Relaxed point defects in Sb16Se21S3 (P-1)

Each is one defect in a periodic cell, named by the atoms that it adds and removes. Nearby atoms may have rearranged, and its site needn't be the most stable one. Unless it was free, the lattice is the bulk crystal's, which may come from another functional.

As in place of one S atom (AsS5Sb32Se42, charge +1), relaxed in HSE06:
80
Lattice="14.0461 -0.0598 -0.0015 -5.0119 13.1232 -0.0068 4.5357 6.5214 11.9805" pbc="T T T"
Sb -1.453 4.651 0.4
Sb 0.812 7.881 0.444
Sb 3.132 11.128 0.409
Sb 10.38 1.268 0.46
S 2.781 1.722 0.503
Se 5.18 4.874 0.59
Se 7.465 8.133 0.627
Se 9.696 11.429 0.587
Se 10.364 3.687 1.546
Se 0.885 10.302 1.537
Se -1.441 7.036 1.59
Se 3.112 13.533 1.563
Sb 14.302 1.03 1.66
Sb 2.478 4.267 1.654
Sb 4.722 7.573 1.735
Sb 7.054 10.82 1.681
Se 13.923 3.667 2.473
Se 2.148 6.942 2.493
Se 4.434 10.233 2.501
Se 6.721 13.486 2.496
Se 5.757 1.943 3.513
Se 7.99 5.244 3.519
As 10.025 9.599 3.454
Se -1.312 12.007 3.525
Sb 8.234 2.694 4.184
Sb 12.637 9.415 4.204
Se 9.273 11.756 4.305
Sb 1.358 12.367 4.293
Se 4.393 5.256 4.449
Se -2.768 15.195 4.376
Sb 10.832 5.752 4.472
Se 6.7 8.46 4.559
Se 11.057 3.289 5.338
Se 1.567 9.725 5.355
Se 3.897 13.017 5.406
S 13.14 6.453 5.462
Sb 6.641 6.067 5.609
Sb 11.334 12.79 5.603
Sb -0.567 16.017 5.575
Sb 8.957 9.103 5.815
Sb 14.143 3.533 6.377
Sb 2.344 6.767 6.353
Sb 4.442 10.153 6.39
Sb 6.833 13.341 6.448
S 0.498 12.97 6.53
Se 9.639 6.608 6.586
Se 2.516 16.264 6.62
Se 12.022 9.83 6.663
Se 9.185 14.194 7.403
Se 4.465 7.688 7.539
Se 16.36 4.349 7.56
Se 6.716 11.046 7.607
Sb 2.753 13.562 7.648
Sb 12.498 7.063 7.729
Sb 0.7 10.367 7.688
Sb 5.228 16.832 7.79
Se 15.019 7.636 8.431
S 3.183 10.997 8.357
Se 5.614 14.349 8.492
Se 7.822 17.502 8.488
Se 6.878 6.12 9.489
Se 9.151 9.35 9.482
Se 11.442 12.661 9.472
Se -0.348 15.957 9.466
Sb 8.848 12.003 10.231
Sb -0.727 18.606 10.24
Sb 6.509 8.791 10.264
Sb 11.09 15.319 10.302
Se 10.481 6.051 10.407
Se 12.714 9.3 10.448
Se 15.005 12.594 10.416
Se 3.242 15.948 10.439
Se 3.859 8.205 11.321
Se 6.144 11.475 11.32
Se 8.417 14.715 11.376
S 10.782 17.899 11.449
Sb 12.727 11.732 11.548
Sb 15.004 15.007 11.543
Sb 3.225 18.343 11.534
Sb 10.473 8.452 11.555

As in place of one S atom (AsS5Sb32Se42, atomic moments summing to 0.6 μB), loosely relaxed in HSE06:
80
Lattice="14.0461 -0.0598 -0.0015 -5.0119 13.1232 -0.0068 4.5357 6.5214 11.9805" pbc="T T T"
Sb 10.36 1.246 0.402
Sb -1.428 4.593 0.392
Sb 0.847 7.859 0.419
Sb 3.101 11.127 0.414
S 2.781 1.708 0.525
Se 5.162 4.871 0.595
Se 7.446 8.116 0.626
Se 9.706 11.395 0.616
Se 10.366 3.634 1.517
Se -1.417 6.997 1.545
Se 0.863 10.284 1.533
Se 3.105 13.53 1.551
Sb 14.293 1.011 1.696
Sb 2.488 4.246 1.668
Sb 4.715 7.576 1.74
Sb 7.06 10.806 1.7
Se 13.922 3.639 2.481
Se 2.145 6.934 2.495
Se 4.425 10.231 2.488
Se 6.691 13.473 2.462
As 10.285 8.602 3.427
Se 5.814 2.022 3.498
Se 8.083 5.3 3.501
Se -1.485 11.887 3.553
Sb 8.446 2.673 4.268
Sb 10.689 6.069 4.255
Sb 1.153 12.499 4.256
Se 6.804 8.591 4.437
Sb 12.758 9.243 4.402
Se -2.773 15.212 4.387
Se 4.495 5.304 4.453
Se 9.019 11.896 4.505
Se 1.512 9.749 5.298
Se 3.825 13.022 5.326
Se 11.104 3.132 5.422
S 13.195 6.626 5.456
Sb 6.759 6.201 5.575
Sb 9.074 9.434 5.624
Sb 11.206 12.808 5.61
Sb -0.528 16.041 5.56
Sb 14.093 3.563 6.392
Sb 2.316 6.82 6.406
Sb 4.553 10.117 6.392
Sb 6.799 13.408 6.401
S 0.404 13.014 6.514
Se 9.751 6.513 6.618
Se 2.523 16.324 6.61
Se 11.965 9.87 6.732
Se 4.547 7.693 7.517
Se 9.084 14.296 7.503
Se 16.358 4.375 7.556
Se 6.732 10.981 7.586
Sb 2.848 13.63 7.623
Sb 12.402 7.117 7.696
Sb 0.758 10.419 7.671
Sb 5.214 16.878 7.735
S 3.199 10.999 8.297
Se 15.047 7.71 8.461
Se 5.488 14.243 8.503
Se 7.801 17.582 8.47
Se 6.884 6.1 9.505
Se 9.149 9.343 9.486
Se 11.431 12.644 9.475
Se -0.348 15.936 9.478
Sb 8.854 12 10.231
Sb 6.525 8.768 10.265
Sb 11.094 15.332 10.3
Sb -0.72 18.57 10.272
Se 10.47 6.045 10.423
Se 12.702 9.287 10.442
Se 14.999 12.566 10.407
Se 3.214 15.934 10.453
Se 3.866 8.17 11.349
Se 6.137 11.46 11.344
Se 8.412 14.707 11.372
S 10.8 17.866 11.447
Sb 12.74 11.715 11.544
Sb 10.464 8.446 11.567
Sb 15.001 14.978 11.566
Sb 3.214 18.328 11.561

As in place of one S atom (AsS5Sb32Se42, charge -1), relaxed in HSE06:
80
Lattice="14.0461 -0.0598 -0.0015 -5.0119 13.1232 -0.0068 4.5357 6.5214 11.9805" pbc="T T T"
Sb 10.356 1.249 0.398
Sb -1.438 4.588 0.358
Sb 0.863 7.858 0.401
Sb 3.109 11.143 0.393
S 2.774 1.718 0.523
Se 5.16 4.877 0.596
Se 7.444 8.122 0.626
Se 9.707 11.399 0.62
Se 10.374 3.636 1.515
Se -1.407 6.986 1.52
Se 0.889 10.285 1.528
Se 3.112 13.535 1.559
Sb 14.292 1.018 1.697
Sb 2.486 4.252 1.666
Sb 4.716 7.588 1.741
Sb 7.065 10.81 1.705
Se 13.916 3.645 2.46
Se 2.142 6.943 2.493
Se 4.426 10.243 2.476
Se 6.689 13.479 2.457
As 10.247 8.599 3.381
Se 5.807 1.994 3.525
Se 8.041 5.315 3.5
Se -1.478 11.877 3.527
Sb 10.64 6.068 4.223
Sb 12.742 9.153 4.194
Sb 8.394 2.672 4.29
Sb 1.155 12.413 4.298
Se -2.78 15.197 4.388
Se 4.478 5.299 4.456
Se 6.723 8.599 4.474
Se 9.014 11.897 4.466
Se 11.11 3.131 5.435
Se 1.627 9.769 5.377
Se 3.838 13.05 5.363
S 13.224 6.519 5.463
Sb 6.727 6.209 5.588
Sb 9.045 9.413 5.563
Sb 11.206 12.772 5.581
Sb -0.545 16.039 5.568
Sb 14.054 3.581 6.411
Sb 2.283 6.856 6.42
Sb 4.534 10.161 6.444
Sb 6.816 13.398 6.446
S 0.409 13.004 6.538
Se 9.748 6.528 6.597
Se 12.065 9.795 6.603
Se 2.501 16.339 6.626
Se 4.521 7.717 7.545
Se 9.105 14.283 7.511
Se 16.347 4.39 7.551
Se 6.773 10.999 7.627
Sb 12.424 7.131 7.653
Sb 0.732 10.434 7.667
Sb 2.873 13.602 7.671
Sb 5.224 16.884 7.735
S 3.225 11.052 8.38
Se 15.036 7.713 8.488
Se 5.506 14.263 8.544
Se 7.793 17.563 8.512
Se 6.889 6.106 9.517
Se 9.153 9.344 9.491
Se 11.435 12.644 9.478
Se -0.341 15.934 9.493
Sb 8.847 12.002 10.223
Sb 6.529 8.775 10.255
Sb 11.098 15.332 10.289
Sb -0.72 18.573 10.269
Se 10.466 6.059 10.428
Se 12.688 9.3 10.443
Se 14.988 12.586 10.429
Se 3.202 15.95 10.469
Se 3.87 8.168 11.343
Se 6.14 11.466 11.336
Se 8.412 14.716 11.37
S 10.808 17.87 11.449
Sb 10.46 8.458 11.582
Sb 12.73 11.721 11.558
Sb 14.997 14.993 11.607
Sb 3.222 18.34 11.579
